Relaxed structures from a DFT study of O on As's site at the As core of the 90° Shockley partial in GaAs (F-43m)

They can include metastable forms and reference structures, such as a clean host or a free molecule. Learned potentials proposed many of the starting structures, and made any amorphous part.

The defect in the dipole's cell (As287Ga288O, net moment 1 μB), relaxed in r2SCAN:
576
Lattice="19.6274 -19.6999 0.0151 21.968 19.6999 -0.0305 0 0 16.0337" pbc="T T T"
As 20.432 -16.824 0.03
Ga 22.722 -15.993 0.022
As 15.679 -13.532 0.026
As 22.623 -13.537 0.012
Ga 17.997 -12.708 0.021
As 10.982 -10.262 0.027
As 17.967 -10.248 0.013
Ga 13.312 -9.421 0.005
Ga 20.286 -9.431 0.006
As 20.322 -6.971 0.002
Ga 8.596 -6.128 0.023
Ga 15.701 -6.14 0.001
As 8.505 -3.666 0.025
Ga 3.806 -2.873 0.027
Ga 18.191 -2.864 -0.005
As 18.54 -0.419 -0.006
As 38.101 -0.424 0.047
Ga 1.1 0.417 0.041
As 35.454 2.842 0.033
Ga 37.761 3.71 0.012
Ga 16.645 3.764 -0.009
As 30.616 6.077 0.022
As 16.708 6.201 -0.001
As 23.589 6.16 -0.01
Ga 32.946 6.945 0.009
Ga 19.004 7.003 -0.009
Ga 25.924 6.963 -0.004
As 25.951 9.427 -0.001
As 19.018 9.45 0.002
Ga 14.415 10.248 0.02
Ga 28.28 10.24 0.013
Ga 21.318 10.27 -0.005
As 21.273 12.726 0.001
As 28.249 12.711 0.001
Ga 16.654 13.526 0.021
Ga 23.579 13.541 -0.003
As 23.467 15.997 -0.003
Ga 18.807 16.823 0.021
As 36.169 -3.726 0.063
Ga 31.757 -2.727 0.072
O 31.843 -0.768 0.052
As 3.45 -0.419 0.085
Ga 7.901 0.413 0.072
Ga 35.736 0.382 0.112
Ga 30.612 3.587 0.059
As 14.373 12.695 0.062
Ga 13.897 0.624 0.253
Ga 11.636 0.617 1.318
Ga 31.685 0.108 1.829
Ga 12.175 -6.06 1.95
As 12.237 -3.573 1.86
As 29.098 -0.524 1.883
Ga 24.37 0.415 1.914
As 10.971 2.938 1.898
Ga 8.704 7.024 1.943
As 16.983 -16.812 2.042
Ga 19.284 -15.982 2.035
As 19.171 -13.529 2.022
As 26.047 -13.5 1.989
Ga 14.48 -12.737 2.031
Ga 21.474 -12.71 2.014
As 14.47 -10.256 2.017
As 21.44 -10.255 2.007
As 28.308 -10.245 1.979
Ga 30.615 -9.479 1.988
Ga 9.818 -9.405 2.036
Ga 16.803 -9.427 2.02
Ga 23.741 -9.428 2.002
As 30.591 -7.05 1.985
As 16.841 -6.959 2.02
As 23.772 -6.976 1.995
As 9.828 -6.909 2.022
Ga 26.079 -6.168 1.985
Ga 19.179 -6.146 2.008
Ga 32.829 -6.135 2.05
As 5.021 -3.679 2.038
As 19.31 -3.685 2.01
As 26.185 -3.716 1.975
Ga 21.651 -2.853 1.99
Ga 28.493 -2.919 1.97
Ga 14.679 -2.814 1.979
As 21.998 -0.407 1.971
Ga 17.498 0.428 2.018
Ga 39.26 0.432 2.013
As 31.826 2.641 2.008
As 4.239 2.874 2.011
As 17.719 2.883 1.995
As 24.657 2.865 1.971
Ga 27.041 3.644 1.974
Ga 34.191 3.592 2.019
Ga 20.028 3.708 1.992
Ga 6.491 3.761 1.967
Ga 13.215 3.831 1.968
As 27.102 6.118 1.99
As 34.118 6.085 2.009
As 13.269 6.249 1.995
As 20.129 6.163 1.995
Ga 29.458 6.904 2.038
Ga 15.571 7.009 2.001
Ga 22.441 6.989 1.994
As 15.57 9.448 2.012
As 22.471 9.447 2
As 29.471 9.402 2.016
Ga 17.863 10.263 2.004
Ga 24.789 10.264 2.001
As 17.817 12.709 2.012
As 24.758 12.727 2.003
Ga 20.105 13.536 2.005
Ga 27.078 13.556 2.008
As 19.991 15.989 2.006
Ga 22.274 16.817 1.998
As 21.956 19.275 2.005
As 32.749 -3.662 2.126
Ga 7.341 -2.805 2.071
Ga 35.016 -2.846 2.058
As 34.447 -0.451 2.058
As 15.198 -0.398 2.058
Ga 4.637 0.426 2.076
As 7.027 -0.348 2.208
As 11.758 -0.364 3.654
Ga 27.827 0.348 3.81
Ga 11.179 -2.76 3.918
As 25.463 -0.429 3.915
Ga 35.756 0.416 3.936
Ga 9.86 3.812 3.929
As 9.848 6.242 3.939
As 20.438 -16.822 4.038
Ga 22.727 -15.991 4.031
As 15.688 -13.53 4.031
As 22.618 -13.541 4.019
Ga 18.005 -12.708 4.026
Ga 24.908 -12.716 4.008
As 10.982 -10.275 4.033
As 24.866 -10.271 4.003
As 17.976 -10.25 4.018
Ga 27.16 -9.469 3.99
Ga 13.303 -9.394 4.013
Ga 20.293 -9.432 4.011
As 20.332 -6.974 4.006
As 27.159 -7.039 3.993
As 13.322 -6.902 3.989
Ga 29.465 -6.312 3.998
Ga 15.679 -6.109 4.021
Ga 22.647 -6.146 3.996
Ga 8.671 -6.018 4.033
As 29.472 -3.906 3.974
As 22.775 -3.69 3.986
As 36.2 -3.725 4.019
As 15.777 -3.64 4.028
As 8.694 -3.505 4.037
Ga 3.78 -2.886 4.032
Ga 25.096 -2.869 3.97
Ga 18.162 -2.844 4.009
As 3.443 -0.428 4.032
As 38.123 -0.412 3.992
Ga 1.119 0.422 4.021
Ga 14.061 0.414 4.049
Ga 20.884 0.426 4
As 28.2 2.786 3.981
As 14.291 2.883 3.955
As 21.163 2.877 3.989
As 35.44 2.867 4.027
As 7.576 2.997 3.994
Ga 16.587 3.703 3.993
Ga 23.503 3.7 3.975
Ga 37.757 3.713 4.009
As 30.636 5.988 4.031
As 16.68 6.158 4
As 23.602 6.162 3.99
Ga 32.945 6.927 4.015
Ga 12.138 7.036 3.994
Ga 18.983 6.976 3.997
Ga 25.938 6.972 3.988
As 19.005 9.429 4.002
As 25.973 9.446 3.998
As 12.124 9.463 3.994
Ga 14.417 10.267 4.002
Ga 21.306 10.257 4.003
Ga 28.308 10.279 4.008
As 14.378 12.711 4.011
As 21.264 12.712 4.007
As 28.306 12.769 4.004
Ga 16.663 13.528 4.009
Ga 23.568 13.53 4.005
As 23.449 15.986 4.004
Ga 18.83 16.834 4.002
As 18.524 -0.399 4.059
Ga 30.648 3.442 4.059
Ga 31.658 -2.956 4.241
Ga 8.057 0.608 4.283
As 31.206 -0.571 4.695
Ga 10.314 0.606 5.343
As 28.927 -0.627 5.749
Ga 24.364 0.426 5.932
As 10.945 2.929 5.91
As 16.965 -16.818 6.049
Ga 19.272 -15.991 6.043
As 19.164 -13.536 6.034
As 26.044 -13.502 6.025
Ga 14.509 -12.702 6.033
Ga 21.469 -12.718 6.026
As 21.432 -10.262 6.019
As 28.308 -10.255 5.994
As 14.486 -10.233 6.015
Ga 30.608 -9.471 6.019
Ga 9.818 -9.409 6.033
Ga 16.816 -9.42 6.02
Ga 23.733 -9.438 6.006
As 16.854 -6.959 6.01
As 23.757 -6.989 6.004
As 30.605 -7.046 6.021
As 9.826 -6.913 6.034
Ga 26.062 -6.195 5.996
Ga 12.171 -6.06 6.012
Ga 19.188 -6.145 6.007
As 4.997 -3.709 6.028
As 19.32 -3.688 5.998
As 26.138 -3.75 5.989
As 12.225 -3.567 6.008
Ga 28.441 -3.016 5.957
Ga 21.66 -2.857 5.988
Ga 35.087 -2.921 6.036
Ga 7.305 -2.827 6.023
As 34.839 -0.461 5.996
As 22.02 -0.413 5.982
Ga 39.272 0.427 5.99
As 4.232 2.88 6.024
As 17.7 2.879 6.002
As 24.647 2.874 5.978
Ga 13.235 3.73 5.966
Ga 20.022 3.697 5.99
Ga 27.016 3.669 5.96
Ga 6.497 3.759 6.025
As 27.095 6.134 5.991
As 34.16 6.146 6.024
As 13.257 6.177 5.981
As 20.124 6.157 6
Ga 29.452 6.91 6.006
Ga 8.707 7.009 5.961
Ga 15.549 6.994 5.997
Ga 22.44 6.977 5.994
As 15.558 9.44 6.004
As 22.467 9.436 6.004
As 29.469 9.405 6.007
Ga 17.858 10.245 6.003
Ga 24.786 10.249 6.002
As 17.818 12.691 6.001
As 24.748 12.711 6.006
Ga 20.104 13.536 6.009
Ga 27.067 13.532 6.004
As 19.992 15.991 6.007
Ga 22.277 16.823 6.009
As 21.99 19.285 6.005
Ga 32.898 -6.265 6.072
As 32.873 -3.843 6.134
Ga 14.639 -2.783 6.054
As 6.76 -0.41 6.105
Ga 4.47 0.421 6.065
Ga 17.336 0.433 6.058
As 31.94 2.774 6.141
Ga 34.249 3.681 6.051
As 14.938 -0.331 6.191
Ga 32.574 0.375 6.447
As 10.19 -0.394 7.662
Ga 27.905 0.402 7.84
Ga 10.817 -2.787 7.921
As 25.508 -0.422 7.908
Ga 9.873 3.776 7.929
Ga 22.72 -15.994 8.042
As 15.68 -13.53 8.043
As 22.622 -13.538 8.031
Ga 17.999 -12.708 8.039
Ga 24.903 -12.678 8.018
As 10.982 -10.26 8.045
As 17.968 -10.247 8.03
As 24.876 -10.236 8.012
Ga 13.312 -9.419 8.023
Ga 20.287 -9.431 8.022
Ga 27.179 -9.435 7.997
As 20.321 -6.971 8.017
As 27.199 -6.99 8.002
As 13.353 -6.943 7.996
Ga 29.504 -6.201 8.017
Ga 8.595 -6.13 8.039
Ga 15.701 -6.139 8.017
Ga 22.639 -6.148 8.008
As 36.224 -3.787 8.025
As 8.501 -3.667 8.043
As 15.829 -3.68 8.009
As 22.763 -3.688 7.999
As 29.563 -3.749 8.003
Ga 3.804 -2.877 8.045
Ga 18.191 -2.862 8.006
Ga 25.085 -2.861 7.982
As 18.544 -0.416 8.001
As 38.233 -0.434 8.024
Ga 20.876 0.428 7.97
Ga 35.933 0.385 7.971
As 28.199 2.842 7.958
As 7.628 2.883 8.006
As 21.154 2.877 7.995
As 14.359 3.008 8.003
Ga 23.493 3.702 7.983
Ga 37.757 3.711 8.035
Ga 16.643 3.771 8.003
As 30.612 6.087 8.034
As 9.84 6.207 7.959
As 16.703 6.21 8.007
As 23.592 6.158 8
Ga 32.945 6.948 8.023
Ga 12.138 6.986 7.986
Ga 19.003 7.005 8.005
Ga 25.928 6.959 8
As 12.132 9.413 7.991
As 25.951 9.424 8.01
As 19.014 9.452 8.012
Ga 14.428 10.215 8.028
Ga 28.284 10.227 8.018
Ga 21.316 10.268 8.01
As 21.269 12.723 8.015
As 28.249 12.702 8.013
Ga 16.681 13.475 8.014
Ga 23.576 13.538 8.014
As 23.465 15.995 8.015
Ga 18.845 16.802 8.023
As 20.431 -16.825 8.051
As 3.454 -0.422 8.11
Ga 1.108 0.417 8.073
Ga 7.896 0.409 8.09
As 35.451 2.825 8.05
Ga 30.604 3.603 8.067
As 14.4 12.647 8.063
Ga 31.875 -3.02 8.193
Ga 13.898 0.624 8.27
As 32.444 -0.644 8.734
Ga 11.639 0.615 9.332
As 34.702 -0.617 9.84
As 12.238 -3.572 9.876
As 28.767 -0.48 9.916
Ga 24.327 0.425 9.917
As 10.972 2.935 9.914
As 19.166 -13.535 10.041
As 26.043 -13.508 10.007
Ga 14.467 -12.75 10.047
Ga 21.47 -12.714 10.032
As 14.464 -10.265 10.035
As 21.434 -10.259 10.024
As 28.302 -10.262 9.997
Ga 30.611 -9.511 10.005
Ga 16.797 -9.435 10.036
Ga 23.736 -9.433 10.019
As 30.6 -7.09 10.005
As 16.836 -6.964 10.036
As 23.762 -6.981 10.011
As 9.827 -6.908 10.04
Ga 19.172 -6.15 10.023
Ga 26.067 -6.175 10
Ga 12.175 -6.059 9.967
As 19.3 -3.688 10.022
As 26.158 -3.72 9.989
Ga 35.1 -3.034 10.046
Ga 21.638 -2.856 9.999
Ga 28.464 -2.94 9.996
Ga 14.681 -2.812 9.995
As 21.971 -0.408 9.981
Ga 17.507 0.43 10.03
As 4.236 2.869 10.03
As 17.72 2.887 10.008
As 24.644 2.87 9.984
Ga 34.155 3.56 10.043
Ga 20.031 3.708 10.005
Ga 27.021 3.659 9.988
Ga 6.489 3.754 9.984
Ga 13.216 3.828 9.984
As 27.094 6.127 10.006
As 34.1 6.064 10.025
As 13.27 6.244 10.011
As 20.128 6.165 10.011
Ga 8.7 7.01 9.96
Ga 15.574 7.002 10.021
Ga 22.443 6.985 10.008
As 15.573 9.437 10.038
As 22.469 9.445 10.016
As 29.468 9.408 10.033
Ga 17.866 10.252 10.025
Ga 24.788 10.26 10.016
As 17.821 12.697 10.034
As 24.755 12.724 10.021
Ga 20.108 13.528 10.027
Ga 27.077 13.55 10.022
As 19.995 15.981 10.03
Ga 22.276 16.813 10.022
As 21.95 19.271 10.04
As 16.977 -16.819 10.063
Ga 19.281 -15.988 10.056
Ga 9.818 -9.404 10.053
Ga 32.886 -6.313 10.111
As 5.018 -3.683 10.057
Ga 7.338 -2.807 10.089
As 15.206 -0.396 10.073
Ga 4.631 0.421 10.103
Ga 39.252 0.427 10.053
As 31.706 2.764 10.134
Ga 29.448 6.913 10.053
As 32.852 -3.893 10.21
As 7.022 -0.351 10.23
Ga 31.01 0.394 10.394
As 11.762 -0.363 11.668
Ga 11.181 -2.759 11.935
Ga 27.631 0.396 11.877
Ga 9.86 3.807 11.946
Ga 22.726 -15.995 12.049
As 15.668 -13.552 12.048
As 22.613 -13.546 12.037
Ga 17.991 -12.724 12.043
Ga 24.903 -12.723 12.025
As 17.965 -10.263 12.035
As 24.858 -10.28 12.02
Ga 27.152 -9.484 12.005
Ga 13.3 -9.398 12.031
Ga 20.283 -9.442 12.028
As 27.144 -7.054 12.005
As 20.319 -6.984 12.022
As 13.321 -6.905 12.006
Ga 29.452 -6.348 12.003
Ga 22.632 -6.155 12.012
Ga 15.677 -6.112 12.038
Ga 8.671 -6.017 12.05
As 29.439 -3.942 11.982
As 22.745 -3.699 12.001
As 15.777 -3.642 12.045
Ga 25.058 -2.878 11.984
Ga 18.161 -2.845 12.026
As 25.334 -0.427 11.961
As 38.032 -0.431 11.999
Ga 20.884 0.426 12.026
Ga 35.627 0.398 12.016
As 28.146 2.813 12.02
As 35.4 2.845 12.047
As 14.293 2.883 11.972
As 21.16 2.877 12.008
As 7.577 2.993 12.01
Ga 16.59 3.701 12.012
Ga 23.499 3.699 11.999
Ga 37.74 3.689 12.027
As 9.846 6.235 11.957
As 16.682 6.156 12.023
As 23.6 6.161 12.009
Ga 32.937 6.923 12.038
Ga 12.138 7.023 12.013
Ga 18.984 6.977 12.019
Ga 25.935 6.972 12.013
As 12.126 9.447 12.015
As 19.003 9.431 12.03
As 25.971 9.445 12.018
Ga 21.306 10.255 12.024
Ga 28.304 10.282 12.027
As 21.261 12.712 12.033
As 28.305 12.771 12.021
Ga 16.674 13.494 12.048
Ga 23.566 13.528 12.026
As 23.444 15.985 12.03
Ga 18.834 16.821 12.03
As 20.437 -16.827 12.058
As 10.98 -10.277 12.051
As 36.219 -3.76 12.077
As 8.695 -3.505 12.054
Ga 3.777 -2.888 12.053
As 3.43 -0.431 12.061
As 18.525 -0.399 12.078
Ga 1.098 0.416 12.059
Ga 14.066 0.414 12.065
As 30.602 6.054 12.091
Ga 14.43 10.22 12.053
As 14.402 12.65 12.099
Ga 31.651 -3.067 12.183
Ga 30.577 3.55 12.159
Ga 8.059 0.605 12.3
As 31.101 -0.678 12.656
Ga 10.318 0.606 13.358
As 28.833 -0.646 13.718
As 10.946 2.928 13.927
As 26.044 -13.503 14.042
Ga 21.462 -12.724 14.042
As 14.475 -10.251 14.032
As 21.425 -10.269 14.035
As 28.306 -10.256 14.01
Ga 30.608 -9.477 14.033
Ga 16.806 -9.432 14.037
Ga 23.726 -9.446 14.022
As 30.594 -7.051 14.032
As 16.848 -6.968 14.028
As 23.743 -6.998 14.018
Ga 19.182 -6.151 14.026
Ga 26.046 -6.207 14.009
Ga 12.172 -6.059 14.029
As 26.096 -3.764 13.995
As 4.999 -3.708 14.045
As 19.314 -3.693 14.019
As 12.227 -3.567 14.024
Ga 28.391 -3.045 13.956
Ga 21.653 -2.862 14.016
Ga 7.308 -2.827 14.04
As 22.001 -0.416 14.025
Ga 24.335 0.43 14.01
Ga 39.169 0.412 14.035
As 4.234 2.879 14.04
As 17.701 2.876 14.021
As 24.63 2.876 14.013
Ga 13.237 3.728 13.984
Ga 20.023 3.695 14.012
Ga 26.994 3.673 14.014
Ga 6.499 3.759 14.04
As 27.086 6.139 14.025
As 34.136 6.108 14.041
As 13.258 6.175 14.004
As 20.125 6.155 14.02
Ga 8.707 7.008 13.978
Ga 15.554 6.982 14.029
Ga 22.441 6.976 14.015
As 22.469 9.435 14.024
As 29.461 9.43 14.039
Ga 24.787 10.249 14.023
Ga 17.858 10.251 14.037
As 24.75 12.711 14.025
Ga 20.099 13.542 14.037
Ga 27.068 13.533 14.022
As 19.979 16 14.046
Ga 22.266 16.827 14.036
As 21.925 19.284 14.031
As 16.957 -16.825 14.064
Ga 19.268 -16 14.057
As 19.156 -13.544 14.05
Ga 14.49 -12.727 14.051
Ga 9.818 -9.406 14.053
As 9.827 -6.911 14.051
Ga 32.869 -6.232 14.108
Ga 35.066 -2.93 14.069
Ga 14.64 -2.783 14.072
As 34.715 -0.486 14.1
As 6.764 -0.41 14.123
Ga 4.474 0.421 14.081
Ga 17.338 0.431 14.079
Ga 34.195 3.628 14.085
Ga 29.431 6.947 14.06
As 15.565 9.426 14.054
As 17.814 12.701 14.056
As 32.828 -3.783 14.163
As 14.939 -0.331 14.209
As 31.889 2.675 14.184
Ga 32.385 0.19 14.503
As 10.194 -0.393 15.678
Ga 10.82 -2.787 15.937
As 25.56 -0.43 15.944
Ga 28.002 0.353 15.929
Ga 9.874 3.78 15.946
Ga 24.904 -12.676 16.033
As 24.877 -10.234 16.028
Ga 27.18 -9.429 16.012
As 27.195 -6.984 16.012
As 13.353 -6.945 16.012
Ga 29.498 -6.189 16.02
Ga 22.641 -6.149 16.028
As 15.83 -3.681 16.028
As 22.767 -3.689 16.022
As 29.536 -3.738 15.984
Ga 25.092 -2.862 16.012
Ga 20.87 0.426 16.01
As 28.212 2.815 15.985
As 7.63 2.886 16.022
As 21.15 2.875 16.02
As 14.358 3.007 16.022
Ga 23.487 3.704 16.017
As 9.841 6.213 15.977
Ga 12.139 6.994 16.004
As 12.129 9.425 16.011
